Relaxed crystal structures

Tb2Co2GeC (Immm), relaxed in r2SCAN:
{"group": "Immm", "cell": {"a": 3.923, "b": 6.059, "c": 8.472}, "sites": [["Tb", "4i", 0, 0, 0.3061], ["Co", "4g", 0, 0.2132, 0], ["Ge", "2b", 0, 0.5, 0.5], ["C", "2d", 0.5, 0, 0.5]]}

TbIrGe (Pnma), relaxed in r2SCAN:
{"group": "Pnma", "cell": {"a": 6.903, "b": 4.309, "c": 7.562}, "sites": [["Tb", "4c", 0.0016, 0.25, 0.6922], ["Ir", "4c", 0.1588, 0.25, 0.0657], ["Ge", "4c", 0.2942, 0.25, 0.3907]]}

Tb3Ge2ReO12 (C2/c), relaxed in r2SCAN:
{"group": "I2/a", "cell": {"a": 5.206, "b": 11.171, "c": 14.887, "beta": 92.82}, "sites": [["Tb", "4e", 0.25, 0.6118, 0], ["Tb", "8f", 0.2611, 0.6241, 0.3231], ["Re", "4e", 0.25, 0.1542, 0], ["Ge", "8f", 0.267, 0.1264, 0.3344], ["O", "8f", -0.0359, 0.2007, 0.0523], ["O", "8f", 0.3741, 0.0487, 0.0794], ["O", "8f", 0.0673, 0.2196, 0.4023], ["O", "8f", 0.5227, 0.2052, 0.285], ["O", "8f", 0.4197, 0.0357, 0.4163], ["O", "8f", 0.0985, 0.0514, 0.2458]]}

Tb3Ge2ReO12 (I41/a), no spin, relaxed in r2SCAN:
{"group": "I4_1/a", "origin": 2, "cell": {"a": 5.115, "c": 33.115}, "sites": [["Re", "4a", 0, 0.25, 0.125], ["Ge", "8e", 0, 0.25, 0.4577], ["Tb", "4b", 0, 0.25, 0.625], ["Tb", "8e", 0, 0.25, 0.2868], ["O", "16f", 0.1454, -0.0027, 0.0975], ["O", "16f", 0.1624, 0.0105, 0.4268], ["O", "16f", 0.2524, 0.4086, 0.4842]]}

TbGeO3F (Cmc21), relaxed in r2SCAN:
{"group": "Cmc2_1", "cell": {"a": 3.696, "b": 13.722, "c": 5.346}, "sites": [["Tb", "4a", 0.5, 0.3375, 0.4537], ["Ge", "4a", 0, 0.4204, 0.0498], ["O", "4a", 0, 0.2977, 0.2125], ["F", "4a", 0, 0.3395, 0.7411], ["O", "4a", 0, 0.4637, 0.3849], ["O", "4a", 0.5, 0.41, 0.0447]]}

Tb11CdAuGe11O42 (P-3m1), relaxed in r2SCAN:
{"group": "P-3m1", "cell": {"a": 7.066, "c": 17.264}, "sites": [["Cd", "1b", 0, 0, 0.5], ["Tb", "2d", "1/3", "2/3", 0.1691], ["Tb", "3e", 0.5, 0, 0], ["Tb", "6i", 0.8325, 0.1675, 0.6597], ["Au", "1a", 0, 0, 0], ["Ge", "2d", "1/3", "2/3", 0.6649], ["Ge", "3f", 0.5, 0, 0.5], ["Ge", "6i", 0.8325, 0.1675, 0.1713], ["O", "6i", 0.858, 0.142, 0.0579], ["O", "6i", 0.5332, 0.4668, 0.3915], ["O", "6i", 0.1991, 0.8009, 0.723], ["O", "6i", 0.134, 0.866, 0.1904], ["O", "6i", 0.7965, 0.2035, 0.5261], ["O", "6i", 0.4666, 0.5334, 0.8575], ["O", "2c", 0, 0, 0.3758], ["O", "2d", "1/3", "2/3", 0.0427], ["O", "2d", "1/3", "2/3", 0.2932]]}

Tb11CdAuGe8Si3O42 (P-3m1), relaxed in r2SCAN:
{"group": "P-3m1", "cell": {"a": 7.018, "c": 17.107}, "sites": [["Cd", "1b", 0, 0, 0.5], ["Tb", "2d", "1/3", "2/3", 0.171], ["Tb", "3e", 0.5, 0, 0], ["Tb", "6i", 0.8315, 0.1685, 0.6549], ["Au", "1a", 0, 0, 0], ["Ge", "2d", "1/3", "2/3", 0.6596], ["Si", "3f", 0.5, 0, 0.5], ["Ge", "6i", 0.8324, 0.1676, 0.1741], ["O", "6i", 0.8579, 0.1421, 0.059], ["O", "6i", 0.5317, 0.4683, 0.3983], ["O", "6i", 0.1995, 0.8005, 0.7185], ["O", "6i", 0.1341, 0.8659, 0.1931], ["O", "6i", 0.7922, 0.2078, 0.5217], ["O", "6i", 0.4666, 0.5334, 0.8551], ["O", "2c", 0, 0, 0.3772], ["O", "2d", "1/3", "2/3", 0.0437], ["O", "2d", "1/3", "2/3", 0.2957]]}

Tb11CdCoGe8Si3O40F2 (P-3m1), relaxed in r2SCAN:
{"group": "P-3m1", "cell": {"a": 7.003, "c": 17.017}, "sites": [["Cd", "1b", 0, 0, 0.5], ["Tb", "2d", "1/3", "2/3", 0.1673], ["Tb", "3e", 0.5, 0, 0], ["Tb", "6i", 0.8289, 0.1711, 0.6623], ["Co", "1a", 0, 0, 0], ["Ge", "2d", "1/3", "2/3", 0.6615], ["Si", "3f", 0.5, 0, 0.5], ["Ge", "6i", 0.8345, 0.1655, 0.1676], ["O", "6i", 0.8628, 0.1372, 0.0594], ["O", "6i", 0.5308, 0.4692, 0.3982], ["O", "6i", 0.1975, 0.8025, 0.7175], ["O", "6i", 0.1336, 0.8664, 0.1973], ["O", "6i", 0.7952, 0.2048, 0.5226], ["O", "6i", 0.4687, 0.5313, 0.8532], ["F", "2c", 0, 0, 0.3747], ["O", "2d", "1/3", "2/3", 0.0432], ["O", "2d", "1/3", "2/3", 0.2954]]}

Tb11CdAuGe8Si3O42 (C2/m), relaxed in r2SCAN:
{"group": "C2/m", "cell": {"a": 12.163, "b": 7.002, "c": 17.096, "beta": 90.08}, "sites": [["Cd", "2c", 0, 0, 0.5], ["Au", "2d", 0, 0.5, 0.5], ["Tb", "2b", 0, 0.5, 0], ["Tb", "4e", 0.25, 0.25, 0], ["Tb", "4i", 0.3319, 0, 0.1672], ["Tb", "4i", 0.8332, 0, 0.6631], ["Tb", "8j", 0.5836, 0.2542, 0.668], ["Si", "2a", 0, 0, 0], ["Si", "4i", 0.3306, 0, 0.669], ["Ge", "4f", 0.25, 0.25, 0.5], ["Ge", "4i", 0.8338, 0, 0.1654], ["Ge", "8j", 0.5834, 0.2502, 0.1664], ["O", "4i", 0.8723, 0, 0.0568], ["O", "8j", 0.5638, 0.3084, 0.0571], ["O", "4i", 0.5357, 0, 0.3847], ["O", "8j", 0.7287, 0.8101, 0.3904], ["O", "4i", 0.2049, 0, 0.7246], ["O", "8j", 0.8962, 0.3091, 0.7246], ["O", "4i", 0.1341, 0, 0.1937], ["O", "8j", 0.933, 0.2009, 0.1934], ["O", "4i", 0.7916, 0, 0.5287], ["O", "8j", 0.6017, 0.21, 0.5302], ["O", "4i", 0.4674, 0, 0.8607], ["O", "8j", 0.7661, 0.7011, 0.8608], ["O", "4i", 0.0003, 0, 0.3752], ["O", "4i", 0.3335, 0, 0.0413], ["O", "4i", 0.3329, 0, 0.2926]]}
